Relaxed structures: Ga4GeSb2Te

In Ga4GeSb2Te, a fraction x of the Ga atoms was replaced by Al. Every composition used one cell of 8 atoms with 4 of these sites, and the atoms and the lattice relaxed.

Ga4GeSb2Te (I-42m), relaxed in r2SCAN+D3(BJ) (our DFT code):
{"group": "I-42m", "cell": {"a": 6.019, "c": 12.04}, "sites": [["Ga", "8i", 0.228, 0.228, 0.8777], ["Ge", "2a", 0, 0, 0], ["Sb", "4d", 0, 0.5, 0.25], ["Te", "2b", 0, 0, 0.5]]}

Ga4GeSb2Te (I-42m), relaxed in MS0 (VASP):
{"group": "I-42m", "cell": {"a": 6.037, "c": 12.155}, "sites": [["Ga", "8i", 0.2263, 0.2263, 0.8774], ["Ge", "2a", 0, 0, 0], ["Sb", "4d", 0, 0.5, 0.25], ["Te", "2b", 0, 0, 0.5]]}

Ga4GeSb2Te (I-42m), relaxed in HISS+SOC (our DFT code):
{"group": "I-42m", "cell": {"a": 6.02, "c": 12.044}, "sites": [["Ga", "8i", 0.2284, 0.2284, 0.8775], ["Ge", "2a", 0, 0, 0], ["Sb", "4d", 0, 0.5, 0.25], ["Te", "2b", 0, 0, 0.5]]}

Ga4GeSb2Te (I-42m), relaxed in LDA (CP2K):
{"group": "I-42m", "cell": {"a": 5.975, "c": 11.959}, "sites": [["Ga", "8i", 0.2282, 0.2282, 0.8777], ["Ge", "2a", 0, 0, 0], ["Sb", "4d", 0, 0.5, 0.25], ["Te", "2b", 0, 0, 0.5]]}

AlGa3GeSb2Te (Cm), relaxed in PBEsol (our DFT code):
{"group": "Cm", "cell": {"a": 8.538, "b": 8.546, "c": 7.385, "beta": 125.09}, "sites": [["Al", "2a", 0.1442, 0.5, 0.7583], ["Ga", "2a", 0.104, 0, 0.7536], ["Ga", "4b", 0.1256, 0.2266, 0.2447], ["Ge", "2a", 0.4977, 0.5, 0.9977], ["Sb", "4b", 0.0021, 0.2495, 0.4995], ["Te", "2a", 0.4986, 0, 0.0021]]}

AlGa3GeSb2Te (Cm), relaxed in r2SCAN (our DFT code):
{"group": "Cm", "cell": {"a": 8.566, "b": 8.578, "c": 7.408, "beta": 125.09}, "sites": [["Al", "2a", 0.145, 0.5, 0.7583], ["Ga", "2a", 0.103, 0, 0.7532], ["Ga", "4b", 0.1256, 0.2256, 0.2449], ["Ge", "2a", 0.4977, 0.5, 0.9976], ["Sb", "4b", 0.0021, 0.2497, 0.4996], ["Te", "2a", 0.4991, 0, 0.0017]]}

AlGa3GeSb2Te (Cm), relaxed in r2SCAN+D3(BJ) (our DFT code):
{"group": "Cm", "cell": {"a": 8.522, "b": 8.532, "c": 7.371, "beta": 125.1}, "sites": [["Al", "2a", 0.1449, 0.5, 0.7585], ["Ga", "2a", 0.1033, 0, 0.7534], ["Ga", "4b", 0.1255, 0.2259, 0.2447], ["Ge", "2a", 0.4977, 0.5, 0.9976], ["Sb", "4b", 0.0021, 0.2497, 0.4996], ["Te", "2a", 0.4989, 0, 0.0019]]}

Al2Ga2GeSb2Te (C2), relaxed in PBEsol (our DFT code):
{"group": "C2", "cell": {"a": 13.5, "b": 6.048, "c": 6.05, "beta": 116.28}, "sites": [["Al", "4c", 0.1208, 0.7705, 0.3569], ["Ga", "4c", 0.1234, 0.2282, 0.9015], ["Ge", "2a", 0, 0.9979, 0], ["Sb", "4c", 0.2499, 0.5046, 0.2491], ["Te", "2b", 0, 0.4956, 0.5]]}

Al2Ga2GeSb2Te (C2), relaxed in r2SCAN (our DFT code):
{"group": "C2", "cell": {"a": 13.54, "b": 6.069, "c": 6.071, "beta": 116.28}, "sites": [["Al", "4c", 0.1208, 0.7711, 0.3558], ["Ga", "4c", 0.1236, 0.2271, 0.9025], ["Ge", "2a", 0, 0.9978, 0], ["Sb", "4c", 0.25, 0.5043, 0.2497], ["Te", "2b", 0, 0.4971, 0.5]]}

Al2Ga2GeSb2Te (C2), relaxed in r2SCAN+D3(BJ) (our DFT code):
{"group": "C2", "cell": {"a": 13.474, "b": 6.038, "c": 6.039, "beta": 116.3}, "sites": [["Al", "4c", 0.1207, 0.7709, 0.3559], ["Ga", "4c", 0.1235, 0.2274, 0.9021], ["Ge", "2a", 0, 0.9979, 0], ["Sb", "4c", 0.25, 0.5044, 0.2496], ["Te", "2b", 0, 0.4965, 0.5]]}

Al2Ga2GeSb2Te (C2), relaxed in MS0 (VASP):
{"group": "C2", "cell": {"a": 13.577, "b": 6.069, "c": 6.067, "beta": 116.28}, "sites": [["Al", "4c", 0.1214, 0.7718, 0.3578], ["Ga", "4c", 0.1225, 0.2265, 0.8984], ["Ge", "2a", 0, 0.9962, 0], ["Sb", "4c", 0.249, 0.5045, 0.2466], ["Te", "2b", 0, 0.4983, 0.5]]}

Al2Ga2GeSb2Te (C2), relaxed in HISS+SOC (our DFT code):
{"group": "C2", "cell": {"a": 13.482, "b": 6.041, "c": 6.041, "beta": 116.31}, "sites": [["Al", "4c", 0.121, 0.7706, 0.3558], ["Ga", "4c", 0.1237, 0.2278, 0.9012], ["Ge", "2a", 0, 0.9988, 0], ["Sb", "4c", 0.25, 0.5037, 0.2493], ["Te", "2b", 0, 0.497, 0.5]]}

Al2Ga2GeSb2Te (C2), relaxed in LDA (CP2K):
{"group": "C2", "cell": {"a": 13.379, "b": 5.993, "c": 5.995, "beta": 116.29}, "sites": [["Al", "4c", 0.1211, 0.7709, 0.3564], ["Ga", "4c", 0.1232, 0.2279, 0.9012], ["Ge", "2a", 0, 0.9976, 0], ["Sb", "4c", 0.2499, 0.5043, 0.2494], ["Te", "2b", 0, 0.4963, 0.5]]}

Al3GaGeSb2Te (Cm), relaxed in PBEsol (our DFT code):
{"group": "Cm", "cell": {"a": 8.574, "b": 8.561, "c": 7.406, "beta": 125.11}, "sites": [["Al", "2a", 0.1488, 0.5, 0.7587], ["Al", "4b", 0.1248, 0.2316, 0.2434], ["Ga", "2a", 0.0992, 0, 0.7529], ["Ge", "2a", 0.0004, 0, 0.0027], ["Sb", "4b", 0.0024, 0.2498, 0.5005], ["Te", "2a", 0.4971, 0, 0.9981]]}

Al3GaGeSb2Te (Cm), relaxed in r2SCAN (our DFT code):
{"group": "Cm", "cell": {"a": 8.605, "b": 8.587, "c": 7.428, "beta": 125.12}, "sites": [["Al", "2a", 0.1497, 0.5, 0.7588], ["Al", "4b", 0.1247, 0.2308, 0.2435], ["Ga", "2a", 0.0979, 0, 0.7523], ["Ge", "2a", 0.0004, 0, 0.0028], ["Sb", "4b", 0.0022, 0.2501, 0.5002], ["Te", "2a", 0.4982, 0, 0.9986]]}

Al3GaGeSb2Te (Cm), relaxed in r2SCAN+D3(BJ) (our DFT code):
{"group": "Cm", "cell": {"a": 8.561, "b": 8.545, "c": 7.392, "beta": 125.13}, "sites": [["Al", "2a", 0.1496, 0.5, 0.7589], ["Al", "4b", 0.1246, 0.231, 0.2433], ["Ga", "2a", 0.0984, 0, 0.7527], ["Ge", "2a", 0.0004, 0, 0.0027], ["Sb", "4b", 0.0023, 0.25, 0.5003], ["Te", "2a", 0.4978, 0, 0.9984]]}

Al4GeSb2Te (I-42m), relaxed in PBEsol (our DFT code):
{"group": "I-42m", "cell": {"a": 6.065, "c": 12.128}, "sites": [["Al", "8i", 0.2292, 0.2292, 0.8783], ["Ge", "2a", 0, 0, 0], ["Sb", "4d", 0, 0.5, 0.25], ["Te", "2b", 0, 0, 0.5]]}

Al4GeSb2Te (I-42m), relaxed in r2SCAN (our DFT code):
{"group": "I-42m", "cell": {"a": 6.083, "c": 12.16}, "sites": [["Al", "8i", 0.2285, 0.2285, 0.8782], ["Ge", "2a", 0, 0, 0], ["Sb", "4d", 0, 0.5, 0.25], ["Te", "2b", 0, 0, 0.5]]}

Al4GeSb2Te (I-42m), relaxed in r2SCAN+D3(BJ) (our DFT code):
{"group": "I-42m", "cell": {"a": 6.054, "c": 12.103}, "sites": [["Al", "8i", 0.2287, 0.2287, 0.8783], ["Ge", "2a", 0, 0, 0], ["Sb", "4d", 0, 0.5, 0.25], ["Te", "2b", 0, 0, 0.5]]}

Al4GeSb2Te (I-42m), relaxed in MS0 (VASP):
{"group": "I-42m", "cell": {"a": 6.097, "c": 12.194}, "sites": [["Al", "8i", 0.2295, 0.2295, 0.8785], ["Ge", "2a", 0, 0, 0], ["Sb", "4d", 0, 0.5, 0.25], ["Te", "2b", 0, 0, 0.5]]}

Al4GeSb2Te (I-42m), relaxed in HISS+SOC (our DFT code):
{"group": "I-42m", "cell": {"a": 6.057, "c": 12.114}, "sites": [["Al", "8i", 0.2291, 0.2291, 0.878], ["Ge", "2a", 0, 0, 0], ["Sb", "4d", 0, 0.5, 0.25], ["Te", "2b", 0, 0, 0.5]]}

Al4GeSb2Te (I-42m), relaxed in LDA (CP2K):
{"group": "I-42m", "cell": {"a": 6.01, "c": 12.017}, "sites": [["Al", "8i", 0.2289, 0.2289, 0.8782], ["Ge", "2a", 0, 0, 0], ["Sb", "4d", 0, 0.5, 0.25], ["Te", "2b", 0, 0, 0.5]]}
